Relaxed crystal structures

Th3N3Te2 (I4/mmm), relaxed in r2SCAN+rVV10:
{"group": "I4/mmm", "cell": {"a": 4.122, "c": 43.221}, "sites": [["Te", "4e", 0, 0, 0.0317], ["Te", "4e", 0, 0, 0.3252], ["Th", "4e", 0, 0, 0.4269], ["Th", "4e", 0, 0, 0.1257], ["Th", "4e", 0, 0, 0.2239], ["N", "8g", 0, 0.5, 0.0996], ["N", "4d", 0, 0.5, 0.25]]}

La2Th3N5 (I4/mmm), relaxed in r2SCAN+rVV10:
{"group": "I4/mmm", "cell": {"a": 3.677, "c": 26.017}, "sites": [["Th", "2a", 0, 0, 0], ["Th", "4e", 0, 0, 0.4], ["La", "4e", 0, 0, 0.2001], ["N", "2b", 0, 0, 0.5], ["N", "4e", 0, 0, 0.099], ["N", "4e", 0, 0, 0.3062]]}

SrTh4N5 (P4/nmm), relaxed in r2SCAN+rVV10:
{"group": "P4/nmm", "origin": 2, "cell": {"a": 3.659, "c": 26.078}, "sites": [["Sr", "2c", 0.25, 0.25, 0.0472], ["Th", "2c", 0.25, 0.25, 0.2535], ["Th", "2c", 0.25, 0.25, 0.4498], ["Th", "2c", 0.25, 0.25, 0.6476], ["Th", "2c", 0.25, 0.25, 0.8519], ["N", "2c", 0.25, 0.25, 0.1594], ["N", "2c", 0.25, 0.25, 0.3517], ["N", "2c", 0.25, 0.25, 0.5475], ["N", "2c", 0.25, 0.25, 0.7493], ["N", "2c", 0.25, 0.25, 0.9368]]}

BaTh4N5 (P4/nmm), relaxed in r2SCAN+rVV10:
{"group": "P4/nmm", "origin": 2, "cell": {"a": 3.665, "c": 26.938}, "sites": [["Ba", "2c", 0.25, 0.25, 0.0524], ["Th", "2c", 0.25, 0.25, 0.2617], ["Th", "2c", 0.25, 0.25, 0.4514], ["Th", "2c", 0.25, 0.25, 0.6427], ["Th", "2c", 0.25, 0.25, 0.8402], ["N", "2c", 0.25, 0.25, 0.1707], ["N", "2c", 0.25, 0.25, 0.3565], ["N", "2c", 0.25, 0.25, 0.5459], ["N", "2c", 0.25, 0.25, 0.7412], ["N", "2c", 0.25, 0.25, 0.9221]]}
